Relaxed crystal structures

CrF6 (R-3), relaxed in r2SCAN+rVV10:
{"group": "R-3", "cell": {"a": 4.737, "c": 12.999}, "sites": [["Cr", "3a", 0, 0, 0], ["F", "18f", 0.0035, 0.2992, 0.0767]]}

CsCrF6 (R-3), relaxed in r2SCAN+rVV10:
{"group": "R-3", "cell": {"a": 7.548, "c": 7.714}, "sites": [["Cr", "3a", 0, 0, 0], ["Cs", "3b", 0, 0, 0.5], ["F", "18f", 0.1692, 0.2085, 0.1315]]}

CsCrF7 (R3), relaxed in r2SCAN+rVV10:
{"group": "R3", "cell": {"a": 7.239, "c": 8.868}, "sites": [["Cr", "3a", 0, 0, 0], ["Cs", "3a", 0, 0, 0.55], ["F", "3a", 0, 0, 0.2016], ["F", "9b", 0.2183, 0.2534, 0.0455], ["F", "9b", -0.1724, -0.1991, -0.1398]]}

HgCrF8 (R-3), relaxed in r2SCAN+rVV10:
{"group": "R-3", "cell": {"a": 6.641, "c": 10.631}, "sites": [["Cr", "3a", 0, 0, 0], ["Hg", "3b", 0, 0, 0.5], ["F", "6c", 0, 0, 0.3161], ["F", "18f", 0.2019, 0.2233, 0.0938]]}

BaCrF8 (P-1), relaxed in r2SCAN+rVV10:
{"group": "P-1", "cell": {"a": 4.587, "b": 4.588, "c": 7.402, "alpha": 72.56, "beta": 73.16, "gamma": 62.72}, "sites": [["Ba", "1a", 0, 0, 0], ["Cr", "1h", 0.5, 0.5, 0.5], ["F", "2i", 0.1619, 0.7559, 0.6451], ["F", "2i", 0.2373, 0.5481, 0.3541], ["F", "2i", 0.3472, 0.3468, 0.0027], ["F", "2i", 0.4368, 0.1488, 0.6504]]}

SrCrF8 (P2/m), relaxed in r2SCAN+rVV10:
{"group": "P2/m", "cell": {"a": 4.797, "b": 7.174, "c": 8.696, "beta": 96.76}, "sites": [["Sr", "1a", 0, 0, 0], ["Sr", "1g", 0.5, 0, 0.5], ["Cr", "1b", 0, 0.5, 0], ["Cr", "1h", 0.5, 0.5, 0.5], ["F", "1c", 0, 0, 0.5], ["F", "1d", 0.5, 0, 0], ["F", "2m", 0.1705, 0, 0.273], ["F", "2n", 0.1752, 0.5, 0.3936], ["F", "2n", 0.3238, 0.5, 0.1081], ["F", "4o", 0.1142, 0.3235, 0.881], ["F", "4o", 0.3889, 0.321, 0.62]]}

HgCrF8 (Cmmm), relaxed in r2SCAN+rVV10:
{"group": "Cmmm", "cell": {"a": 6.774, "b": 5.504, "c": 6.96}, "sites": [["Hg", "2a", 0, 0, 0], ["Cr", "2d", 0, 0, 0.5], ["F", "4g", 0.2904, 0, 0], ["F", "4h", 0.2519, 0, 0.5], ["F", "8n", 0, 0.2206, 0.3157]]}

HgCrF8 (P-1), relaxed in r2SCAN+rVV10:
{"group": "P-1", "cell": {"a": 4.209, "b": 4.868, "c": 7.431, "alpha": 115.49, "beta": 93.42, "gamma": 72.27}, "sites": [["Hg", "1a", 0, 0, 0], ["Cr", "1b", 0, 0, 0.5], ["F", "2i", 0.2715, 0.2835, 0.0412], ["F", "2i", 0.6945, 0.1839, 0.3847], ["F", "2i", 0.2782, 0.86, 0.2934], ["F", "2i", 0.8844, 0.6568, 0.3863]]}

ZnCrF8 (R-3), relaxed in r2SCAN+rVV10:
{"group": "R-3", "cell": {"a": 6.331, "c": 10.108}, "sites": [["Cr", "3a", 0, 0, 0], ["Zn", "3b", 0, 0, 0.5], ["F", "6c", 0, 0, 0.3253], ["F", "18f", 0.1997, 0.2423, 0.099]]}
